Relaxed point defects in GaCuO2 (R-3m)

Each is one defect in a periodic cell, named by the atoms that it adds and removes. Nearby atoms may have rearranged, and its site needn't be the most stable one. Unless it was free, the lattice is the bulk crystal's, which may come from another functional.

One O vacancy (Cu25Ga25O49), relaxed in r2SCAN:
99
Lattice="-7.4149 -4.281 5.7162 0 8.562 5.7162 -7.4149 4.281 -5.7162" pbc="T T T"
Ga -7.415 4.281 -5.703
Cu -8.869 3.441 -2.819
Cu -5.961 3.441 -2.819
Cu -7.415 5.96 -2.819
O -13.349 0.855 -1.004
O -10.382 0.86 -0.998
O -7.415 0.884 -0.979
O -4.447 0.86 -0.998
O -1.481 0.855 -1.004
O -11.862 3.422 -0.998
O -2.968 3.422 -0.998
O -10.357 5.979 -0.979
O -4.473 5.979 -0.979
O -8.894 8.562 -0.998
O -5.936 8.562 -0.998
O -7.415 11.133 -1.004
O -8.872 3.439 -0.95
O -5.957 3.439 -0.95
O -7.415 5.964 -0.95
Ga -11.868 -0.001 0.012
Ga -8.892 -0.005 0.005
Ga -5.937 -0.005 0.005
Ga -2.962 -0.001 0.012
Ga -13.35 2.566 0.012
Ga -10.389 2.564 0.012
Ga -4.441 2.564 0.012
Ga -1.48 2.566 0.012
Ga -2.965 5.144 0.005
Ga -7.415 7.715 0.012
Ga -4.442 7.703 0.005
Ga -8.897 10.279 0.012
Ga -5.933 10.279 0.012
Ga -7.415 2.593 0.096
Ga -8.877 5.125 0.096
Ga -5.953 5.125 0.096
O -11.871 1.708 1.026
O -8.916 1.699 1.028
O -5.914 1.699 1.028
O -2.958 1.708 1.026
O -10.402 4.272 1.028
O -4.428 4.272 1.028
O -8.901 6.872 1.028
O -5.929 6.872 1.028
O -7.415 9.427 1.026
Cu -7.415 4.281 2.449
Cu -10.384 -0.865 2.866
Cu -7.415 -0.88 2.857
Cu -4.446 -0.865 2.866
Cu -11.894 1.695 2.883
Cu -8.904 1.708 2.867
Cu -5.926 1.708 2.867
Cu -2.936 1.695 2.883
Cu -13.356 4.283 2.866
Cu -10.387 4.278 2.867
Cu -4.443 4.278 2.867
Cu -1.473 4.283 2.866
Cu -11.884 6.862 2.857
Cu -8.898 6.857 2.867
Cu -5.931 6.857 2.867
Cu -2.945 6.862 2.857
Cu -10.387 9.426 2.866
Cu -4.442 9.426 2.866
Cu -7.415 9.453 2.883
O -7.415 4.281 4.591
O -7.415 -0.862 4.713
O -8.899 1.704 4.707
O -5.931 1.704 4.707
O -10.388 4.284 4.707
O -4.441 4.284 4.707
O -11.869 6.852 4.713
O -8.904 6.854 4.707
O -5.925 6.854 4.707
O -2.961 6.852 4.713
Ga -7.415 0.855 5.725
Ga -4.45 0.863 5.721
Ga -8.877 3.437 5.665
Ga -5.953 3.437 5.665
Ga -2.973 3.422 5.721
Ga -10.381 5.994 5.725
Ga -7.415 5.969 5.665
Ga -4.448 5.994 5.725
O -7.415 -2.571 6.748
O -8.895 0.001 6.731
O -5.935 0.001 6.731
O -10.367 2.577 6.72
O -7.415 2.582 6.706
O -4.463 2.577 6.72
O -11.862 5.139 6.731
O -8.887 5.131 6.706
O -5.943 5.131 6.706
O -2.968 5.139 6.731
O -13.349 7.707 6.748
O -10.381 7.703 6.731
O -7.415 7.69 6.72
O -4.448 7.703 6.731
O -1.481 7.707 6.748
Cu -7.415 2.587 8.567
Cu -8.882 5.128 8.567
Cu -5.948 5.128 8.567
